Relaxed crystal structures

Rb2LiBiBr6 (Fm-3m), relaxed in r2SCAN+rVV10:
{"group": "Fm-3m", "cell": {"a": 10.984}, "sites": [["Rb", "8c", 0.25, 0.25, 0.25], ["Li", "4a", 0, 0, 0], ["Bi", "4b", 0.5, 0.5, 0.5], ["Br", "24e", 0.2428, 0, 0]]}

RbAu2Br7 (P1), relaxed in r2SCAN+rVV10:
{"group": "P1", "cell": {"a": 4.599, "b": 6.458, "c": 11.598, "alpha": 71.34, "beta": 79.58, "gamma": 99.49}, "sites": [["Rb", "1a", 0, 0, 0.5], ["Au", "1a", -0.1934, 0.2193, 0.1364], ["Au", "1a", 0.1332, 0.305, -0.2433], ["Br", "1a", -0.0529, 0.0386, -0.02], ["Br", "1a", -0.637, -0.1032, 0.2407], ["Br", "1a", 0.4358, 0.0372, -0.2792], ["Br", "1a", -0.3154, 0.366, 0.3038], ["Br", "1a", 0.3068, 0.5422, -0.4661], ["Br", "1a", 0.25, 0.5335, 0.0367], ["Br", "1a", -0.205, 0.5434, -0.2047]]}

RbPt2Br5 (C2/c), relaxed in r2SCAN+rVV10:
{"group": "C2/c", "cell": {"a": 9.539, "b": 13.305, "c": 7.991, "beta": 112.18}, "sites": [["Rb", "4e", 0, 0.3683, 0.25], ["Pt", "4a", 0, 0, 0], ["Pt", "4c", 0.25, 0.25, 0], ["Br", "4e", 0, 0.1038, 0.25], ["Br", "8f", 0.2488, 0.0671, 0.0283], ["Br", "8f", 0.3393, 0.2653, 0.329]]}

RbAu2Br7 (C2/c), relaxed in r2SCAN+rVV10:
{"group": "C2/c", "cell": {"a": 9.751, "b": 10.281, "c": 17.23, "beta": 131.97}, "sites": [["Rb", "4e", 0, 0.4549, 0.25], ["Au", "8f", 0.2324, 0.0536, 0.4018], ["Br", "4e", 0, -0.0895, 0.25], ["Br", "8f", 0.1763, -0.0698, 0.4991], ["Br", "8f", 0.4739, 0.181, 0.5552], ["Br", "8f", 0.2718, 0.1799, 0.2965]]}

RbAu2Br7 (P-1), relaxed in r2SCAN+rVV10:
{"group": "P-1", "cell": {"a": 7, "b": 8.535, "c": 13.802, "alpha": 62.42, "beta": 65.16, "gamma": 76.3}, "sites": [["Rb", "2i", 0.896, 0.4083, -0.2892], ["Au", "2i", 0.2434, 0.1254, -0.0726], ["Au", "2i", 0.4054, 0.7206, -0.3576], ["Br", "2i", -0.0527, 0.0193, 0.1261], ["Br", "2i", 0.4361, 0.2491, -0.015], ["Br", "2i", 0.4899, 0.2271, -0.2742], ["Br", "2i", 0.0831, 0.6174, -0.1857], ["Br", "2i", 0.2264, 0.7329, -0.4809], ["Br", "2i", 0.5656, 0.7419, -0.2379], ["Br", "2i", 0.7377, 0.8028, -0.5264]]}
